Relaxed structures: amorphous SiO2/HfO2 with an oxide layer of 50% In and 50% Mg

Each slab has the added oxide between SiO2 below and HfO2 above. Learned potentials melted, quenched and relaxed it. DFT then relaxed only its middle, for up to 12 steps.

A slab (Hf24In4Mg4O106Si24), relaxed in r2SCAN:
162
Lattice="10.5 0 0 0 10.5 0 0 0 28" pbc="T T F"
O 4.651 5.591 5.026
O 7.371 4.934 5.054
O 6.246 7.569 5.24
O 1.428 1.684 5.301
O 9.384 2.866 5.295
O 2.756 3.813 5.262
Si 6.162 5.963 5.543
O 9.777 0.232 5.565
O 4.251 1.66 5.728
Si 3.29 5.213 5.844
Si 10.389 1.69 5.869
Si 2.782 2.344 5.95
O 6.855 2.518 5.905
Si 8.045 3.649 5.882
O 2.093 6.323 5.857
O 6.211 10.37 5.866
O 8.3 8.687 6.014
O 0.492 8.458 6.204
Si 6.706 8.83 6.186
Si 5.757 1.38 6.341
Si 9.676 9.382 6.449
Si 1.117 7.121 6.895
O 6.214 5.723 7.148
O 8.59 4.231 7.322
O 3.717 4.89 7.375
O 10.267 6.33 7.381
O 10.495 1.789 7.501
O 2.528 2.356 7.568
O 6.161 8.542 7.683
O 5.701 1.542 7.954
O 9.468 9.701 8.02
Si 9.78 4.975 8.147
O 0.676 4.146 8.186
Si 5.046 5.304 8.18
O 2.06 7.514 8.166
Si 1.121 2.605 8.342
O 5.507 4.034 9.017
O 4.841 6.628 9.091
O 7.43 6.931 9.131
Si 6.048 7.734 9.056
Si 6.023 2.505 9.266
O 7.558 2.492 9.602
Si 9.851 9.398 9.584
O 9.329 5.319 9.664
Si 1.938 7.925 9.723
O 1.021 1.992 9.826
O 0.956 9.231 9.754
Si 8.508 6.6 10.267
O 5.83 8.697 10.332
O 1.276 6.607 10.365
O 9.319 8.022 10.357
Mg 8.988 1.878 10.546
O 3.257 8.352 10.536
O 5.141 2.123 10.592
O 9.264 10.473 10.629
O 1.713 4.07 11.055
Si 1.481 2.51 11.321
Si 4.556 8.921 11.346
Si 1.372 5.551 11.599
O 4.344 10.459 11.616
O 7.814 6.343 11.661
Si 4.395 1.526 11.882
O 2.812 1.923 11.918
O 0.188 2.012 12.157
Mg 9.076 9.374 12.329
O 8.3 2.708 12.441
O 0.105 5.596 12.544
O 2.606 6.169 12.486
In 7.508 4.599 12.578
O 4.842 8.239 12.781
Mg 4.405 6.399 12.986
O 5.514 4.812 13.058
O 5.064 1.84 13.302
Si 9.481 1.96 13.287
O 9.741 7.983 13.505
O 9.046 0.427 13.612
In 1.157 7.23 13.636
O 1.702 9.108 14.252
O 7.313 8.57 14.45
O 7.545 5.532 14.49
O 9.936 2.699 14.645
Hf 8.709 7.117 14.93
O 3.682 4.402 15.04
O 4.825 6.855 15.016
Hf 5.457 8.715 15.036
Hf 5.647 5.002 15.11
O 3.923 10.122 15.157
In 4.89 1.611 15.311
O 1.45 6.115 15.269
Mg 8.321 10.202 15.376
Si 2.359 9.737 15.527
Si 2.408 4.996 15.81
O 6.421 0.189 15.945
O 6.153 3.218 15.992
O 1.71 0.633 16.12
Hf 0.241 2.15 16.342
O 1.662 3.593 16.337
O 9.144 8.616 16.283
O 9.297 5.874 16.423
O 9.431 0.643 16.973
O 2.405 8.936 16.978
O 5.798 8.529 17.138
O 5.821 5.468 17.211
O 2.795 5.465 17.339
O 4.453 1.603 17.424
O 9.515 3.134 17.648
Hf 5.841 0.04 17.984
Hf 5.928 3.515 18.004
Hf 9.388 8.614 18.195
Hf 2.318 0.162 18.252
O 6.982 1.805 18.35
O 1.357 1.928 18.301
Hf 9.353 5.387 18.251
Hf 2.305 3.704 18.355
O 0.215 7.126 18.425
In 2.253 7.199 18.408
Hf 5.928 6.962 18.49
Hf 8.875 1.513 18.639
O 8.032 7.158 18.59
O 7.57 4.426 18.913
O 0.602 9.774 18.907
O 7.79 9.943 18.851
O 4.11 9.995 18.921
O 4.203 3.952 18.96
O 0.675 4.581 18.971
O 4.133 7.29 19.05
O 2.385 0.602 20.539
O 5.879 0.6 20.533
O 9.388 0.604 20.532
O 2.385 5.851 20.536
O 5.882 5.851 20.536
O 9.386 5.854 20.533
O 2.383 3.329 20.729
O 5.88 3.33 20.725
O 9.382 3.332 20.726
O 2.385 8.577 20.727
O 5.881 8.579 20.732
O 9.385 8.583 20.727
Hf 0.632 4.448 21.019
Hf 4.131 4.449 21.021
Hf 7.631 4.449 21.019
Hf 0.636 9.7 21.02
Hf 4.132 9.698 21.025
Hf 7.633 9.697 21.018
Hf 2.382 1.864 22.121
Hf 5.881 1.863 22.114
Hf 9.382 1.862 22.114
Hf 2.383 7.113 22.119
Hf 5.882 7.112 22.12
Hf 9.384 7.115 22.116
O 0.633 0.574 22.491
O 4.134 0.575 22.494
O 7.633 0.573 22.484
O 0.63 3.015 22.545
O 4.132 3.016 22.547
O 7.63 3.013 22.54
O 0.633 5.825 22.487
O 4.132 5.824 22.491
O 7.634 5.824 22.488
O 0.633 8.267 22.545
O 7.633 8.265 22.544
O 4.131 8.265 22.551

A slab (Hf24In4Mg4O106Si24), relaxed in r2SCAN:
162
Lattice="10.5 0 0 0 10.5 0 0 0 29" pbc="T T F"
O 0.847 8.879 5.484
O 0.932 1.259 5.7
O 0.265 6.257 5.811
O 2.784 7.264 5.827
Si 1.23 7.497 6.255
Si 0.783 10.255 6.335
O 1.045 3.868 6.405
O 5.348 8.243 6.437
O 8.918 4.305 6.473
O 4.71 5.647 6.564
Si 10.377 4.962 6.718
Si 4.135 7.156 6.683
Si 1.398 2.364 6.829
O 9.794 10.191 6.932
O 8.168 1.87 7.055
O 2.973 2.084 7.13
O 4.761 0.127 7.221
O 6.418 3.913 7.251
Si 7.937 3.423 7.428
O 7.31 9.97 7.436
O 2.071 10.156 7.354
Si 5.804 9.42 7.505
Si 8.584 0.428 7.679
Si 3.33 0.616 7.76
Si 5.347 4.935 7.88
O 1.03 7.616 7.884
O 0.608 2.029 8.21
O 3.703 7.353 8.242
O 10.328 5.417 8.28
O 4.253 4.157 8.789
O 5.888 6.121 8.902
O 8.192 3.64 9.002
Si 0.256 6.779 9.049
O 5.713 8.797 9.008
O 9.165 0.664 9.2
Si 4.938 7.411 9.299
O 3.46 0.611 9.367
Si 0.029 1.431 9.604
O 9.527 7.563 9.742
O 1.424 6.431 10.141
O 1.098 0.446 10.251
Si 3.958 3.908 10.386
Si 8.406 3.146 10.507
O 9.928 2.558 10.585
O 2.335 3.958 10.63
Si 2.637 0.281 10.763
O 7.228 2.09 10.816
O 4.651 2.532 10.855
O 5.023 7.422 10.917
Mg 5.483 9.37 11.119
Si 1.459 5.223 11.206
Si 8.988 8.158 11.201
O 7.479 8.818 11.214
O 3.285 9.371 11.226
O 8.05 4.418 11.437
O 4.459 5.081 11.389
O 10.458 4.839 11.552
Si 5.91 1.999 11.794
O 9.887 9.339 11.81
O 5.968 0.411 12.109
O 2.623 1.012 12.234
Si 5.111 6.323 12.179
O 8.986 6.877 12.216
Si 9.101 5.292 12.303
In 8.238 10.496 12.421
O 2.026 5.718 12.654
O 8.896 1.808 12.97
O 6.431 5.927 12.953
Mg 2.559 9.612 13.12
O 5.845 2.801 13.156
O 4.36 7.282 13.299
Mg 2.689 2.243 13.669
O 1.01 3.418 13.764
O 8.985 4.749 13.841
Si 1.921 4.753 13.957
O 3.383 4.08 14.217
In 6.778 4.298 14.155
O 4.181 9.635 14.296
Hf 9.621 2.71 14.469
O 8.544 9.773 14.464
Si 4.87 8.191 14.558
O 1.413 9.025 14.598
O 6.428 8.374 14.977
O 1.582 5.611 15.288
O 10.378 1.035 15.384
O 7.863 2.901 15.426
O 2.606 1.428 15.467
Si 7.335 9.627 15.539
Mg 2.103 7.515 15.689
Hf 10.337 9.431 15.732
O 6.317 0.394 15.771
O 5.659 4.163 15.939
O 4.181 7.545 15.866
In 4.2 0.265 16.09
In 3.712 4.529 16.251
O 0.225 7.525 16.416
O 10.46 3.46 16.457
Hf 1.138 1.812 16.79
Hf 6.518 2.441 16.83
Hf 10.378 5.554 16.794
O 8.286 9.247 16.846
O 8.512 5.735 17.234
O 0.744 10.128 17.438
O 4.649 1.864 17.476
O 2.467 3.377 17.452
O 3.261 6.121 17.519
O 3.356 9.452 17.512
O 7.58 1.15 17.957
Hf 4.667 7.741 17.96
O 6.843 3.588 18.49
O 6.005 9.151 18.462
O 0.636 5.624 18.582
O 5.903 6.376 18.6
O 1.655 1.405 18.765
Hf 7.862 9.536 18.861
Hf 3.398 2.406 18.989
Hf 7.73 5.824 19.017
Hf 2.205 9.915 19.035
Hf 2.413 5.815 19.257
Hf 8.228 2.443 19.366
O 3.264 7.741 19.549
O 8.541 7.699 19.51
O 3.728 0.526 19.739
O 9.003 4.238 19.737
O 3.612 4.258 19.73
O 9.016 0.575 19.787
O 2.381 2.442 21.339
O 7.628 2.44 21.335
O 2.376 5.934 21.341
O 7.625 5.934 21.343
O 2.379 9.433 21.342
O 7.627 9.431 21.341
O 4.905 2.435 21.531
O 10.153 2.437 21.535
O 4.902 5.934 21.538
O 10.151 5.936 21.544
O 4.903 9.434 21.535
O 10.153 9.433 21.538
Hf 3.791 0.685 21.825
Hf 9.041 0.685 21.822
Hf 3.788 4.184 21.823
Hf 9.038 4.185 21.828
Hf 3.788 7.683 21.825
Hf 9.038 7.685 21.831
Hf 1.125 2.436 22.923
Hf 6.375 2.436 22.919
Hf 1.124 5.934 22.927
Hf 6.373 5.933 22.926
Hf 1.124 9.433 22.926
Hf 6.373 9.433 22.924
O 2.419 0.687 23.294
O 5.228 0.687 23.349
O 7.667 0.687 23.289
O 10.478 0.686 23.349
O 2.416 4.184 23.297
O 5.226 4.184 23.349
O 7.667 4.184 23.299
O 2.416 7.684 23.296
O 7.665 7.685 23.301
O 10.476 4.183 23.355
O 5.225 7.685 23.351
O 10.476 7.687 23.358
